Relaxed crystal structures

BaGa2PH2 (C2/m), relaxed in r2SCAN:
{"group": "C2/m", "cell": {"a": 12.249, "b": 4.238, "c": 8.969, "beta": 102.56}, "sites": [["Ba", "4i", 0.3906, 0, 0.2384], ["Ga", "4i", 0.0758, 0, 0.1167], ["Ga", "4i", 0.7085, 0, 0.4401], ["P", "4i", 0.6793, 0, 0.1661], ["H", "4i", 1.0141, 0, 0.2622], ["H", "4i", 0.5784, 0, 0.4587]]}

BaGa2PH2 (Cm), relaxed in r2SCAN:
{"group": "Cm", "cell": {"a": 7.108, "b": 12.607, "c": 5.306, "beta": 89.13}, "sites": [["Ba", "4b", 0.167, 0.169, 0.5], ["Ga", "2a", -0.011, 0, 0.0676], ["Ga", "2a", 0.3421, 0, 0.9585], ["Ga", "4b", 0.8138, 0.1608, 0.9503], ["P", "4b", -0.0154, 0.3279, 0.0492], ["H", "2a", -0.0172, 0, 0.3732], ["H", "2a", 0.3464, 0, 0.647], ["H", "4b", 0.8188, 0.1603, 0.639]]}

BaGa2AsH2 (Cm), relaxed in r2SCAN:
{"group": "Cm", "cell": {"a": 7.276, "b": 12.86, "c": 5.312, "beta": 89.65}, "sites": [["Ba", "4b", 0.167, 0.1685, 0.5], ["Ga", "2a", -0.0064, 0, 0.0548], ["Ga", "2a", 0.3367, 0, 0.9468], ["Ga", "4b", 0.819, 0.157, 0.9367], ["As", "4b", -0.0121, 0.3282, 0.0498], ["H", "2a", -0.0087, 0, 0.36], ["H", "2a", 0.3436, 0, 0.6362], ["H", "4b", 0.8216, 0.1617, 0.6263]]}

SrGa2AsH2 (Cm), relaxed in r2SCAN:
{"group": "Cm", "cell": {"a": 7.152, "b": 12.62, "c": 5.03, "beta": 89.85}, "sites": [["Sr", "4b", 0.167, 0.166, 0.5], ["Ga", "2a", -0.0025, 0, 0.0504], ["Ga", "2a", 0.3413, 0, 0.9414], ["Ga", "4b", 0.8225, 0.1595, 0.9305], ["As", "4b", -0.0082, 0.3288, 0.0661], ["H", "2a", 0, 0, 0.3743], ["H", "2a", 0.3472, 0, 0.613], ["H", "4b", 0.8251, 0.1692, 0.6028]]}

SrGa2AsH2 (P1), relaxed in r2SCAN:
{"group": "P1", "cell": {"a": 7.235, "b": 7.167, "c": 6.518, "alpha": 56.45, "beta": 123.11, "gamma": 119.99}, "sites": [["Sr", "1a", 0.1667, 0.1667, 0.5], ["Sr", "1a", 0.5056, 0.834, 0.5129], ["Ga", "1a", 0.0129, 0.9672, 0.0629], ["Ga", "1a", 0.3079, 0.3483, 0.9596], ["Ga", "1a", 0.6638, 0.0441, 0.9414], ["Ga", "1a", 0.9818, 0.6812, 0.9347], ["As", "1a", 0.3661, 0.6547, 0.0771], ["As", "1a", 0.6947, 0.3132, 0.0896], ["H", "1a", 0.1172, 0.8525, 0.3851], ["H", "1a", 0.2248, 0.4619, 0.6332], ["H", "1a", 0.5339, 0.1369, 0.615], ["H", "1a", 0.8667, 0.7849, 0.6076]]}

SrGa2SbH2 (Cm), relaxed in r2SCAN:
{"group": "Cm", "cell": {"a": 7.504, "b": 13.065, "c": 5.144, "beta": 90.89}, "sites": [["Sr", "4b", 0.167, 0.1654, 0.5], ["Ga", "2a", 0.0042, 0, 0.021], ["Ga", "2a", 0.328, 0, 0.9106], ["Ga", "4b", 0.8344, 0.1539, 0.8972], ["Sb", "4b", -0.0002, 0.3308, 0.0526], ["H", "2a", 0.0159, 0, 0.3384], ["H", "2a", 0.3344, 0, 0.5896], ["H", "4b", 0.8319, 0.1694, 0.5786]]}

SrGa2SbH2 (P1), no spin, relaxed in r2SCAN:
{"group": "P1", "cell": {"a": 7.535, "b": 7.507, "c": 6.713, "alpha": 55.99, "beta": 124.34, "gamma": 119.89}, "sites": [["Sr", "1a", 0.1667, 0.1667, 0.495], ["Sr", "1a", 0.4911, 0.8324, 0.5101], ["Ga", "1a", 0.0045, 0.9863, 0.0321], ["Ga", "1a", 0.2713, 0.3537, 0.9103], ["Ga", "1a", 0.665, 0.0621, 0.9066], ["Ga", "1a", 0.9721, 0.7109, 0.9093], ["Sb", "1a", 0.3636, 0.6635, 0.06], ["Sb", "1a", 0.683, 0.3256, 0.0673], ["H", "1a", 0.1198, 0.8889, 0.3513], ["H", "1a", 0.2013, 0.4721, 0.5912], ["H", "1a", 0.5221, 0.1402, 0.5867], ["H", "1a", 0.8563, 0.8161, 0.5864]]}

CaGa2AsH2 (P1), relaxed in r2SCAN:
{"group": "P1", "cell": {"a": 7.104, "b": 7.05, "c": 6.293, "alpha": 56.09, "beta": 123.63, "gamma": 119.91}, "sites": [["Ca", "1a", 0.1667, 0.1667, 0.495], ["Ca", "1a", 0.5071, 0.843, 0.5074], ["Ga", "1a", 0.0187, 0.9755, 0.0588], ["Ga", "1a", 0.3163, 0.3562, 0.9514], ["Ga", "1a", 0.6629, 0.0468, 0.9381], ["Ga", "1a", 0.9818, 0.6863, 0.9278], ["As", "1a", 0.3703, 0.6534, 0.0858], ["As", "1a", 0.7086, 0.3105, 0.1105], ["H", "1a", 0.136, 0.8634, 0.3963], ["H", "1a", 0.2457, 0.4756, 0.6137], ["H", "1a", 0.5206, 0.1392, 0.5987], ["H", "1a", 0.8573, 0.7956, 0.587]]}

CaGa2SbH2 (P1), relaxed in r2SCAN:
{"group": "P1", "cell": {"a": 7.408, "b": 7.39, "c": 6.497, "alpha": 55.4, "beta": 124.99, "gamma": 119.77}, "sites": [["Ca", "1a", 0.1667, 0.1667, 0.495], ["Ca", "1a", 0.4922, 0.8402, 0.5135], ["Ga", "1a", 0.0068, 0.9969, 0.0268], ["Ga", "1a", 0.2716, 0.3665, 0.8955], ["Ga", "1a", 0.6606, 0.0684, 0.8997], ["Ga", "1a", 0.9693, 0.7194, 0.9005], ["Sb", "1a", 0.3662, 0.6649, 0.0698], ["Sb", "1a", 0.6894, 0.3273, 0.0794], ["H", "1a", 0.1346, 0.9021, 0.3611], ["H", "1a", 0.2118, 0.4946, 0.566], ["H", "1a", 0.5052, 0.1439, 0.5671], ["H", "1a", 0.8477, 0.8331, 0.5635]]}

SrGa2AsH2 (C2), no spin, relaxed in r2SCAN:
{"group": "C2", "cell": {"a": 14.814, "b": 5.79, "c": 6.511, "beta": 125.72}, "sites": [["Sr", "4c", 0.8587, 0.42, 0.4705], ["Ga", "4c", 0.7332, 0.9155, 0.1719], ["Ga", "4c", 0.9201, 0.1306, 0.0115], ["As", "4c", 0.8687, 0.7549, 0.1011], ["H", "4c", 0.8031, 0.9951, 0.472], ["H", "4c", -0.0372, 0.2292, 0.2942]]}

KGa2H2Te (Cm), relaxed in r2SCAN:
{"group": "Cm", "cell": {"a": 7.379, "b": 12.913, "c": 6.121, "beta": 90.47}, "sites": [["K", "4b", 0.167, 0.1607, 0.5], ["Ga", "2a", 0.0067, 0, 0.0514], ["Ga", "2a", 0.3227, 0, 0.9284], ["Ga", "4b", 0.8473, 0.1542, 0.9221], ["Te", "4b", 0.0067, 0.3321, 0.0808], ["H", "2a", 0.0072, 0, 0.3128], ["H", "2a", 0.3714, 0, 0.673], ["H", "4b", 0.8263, 0.1796, 0.6668]]}
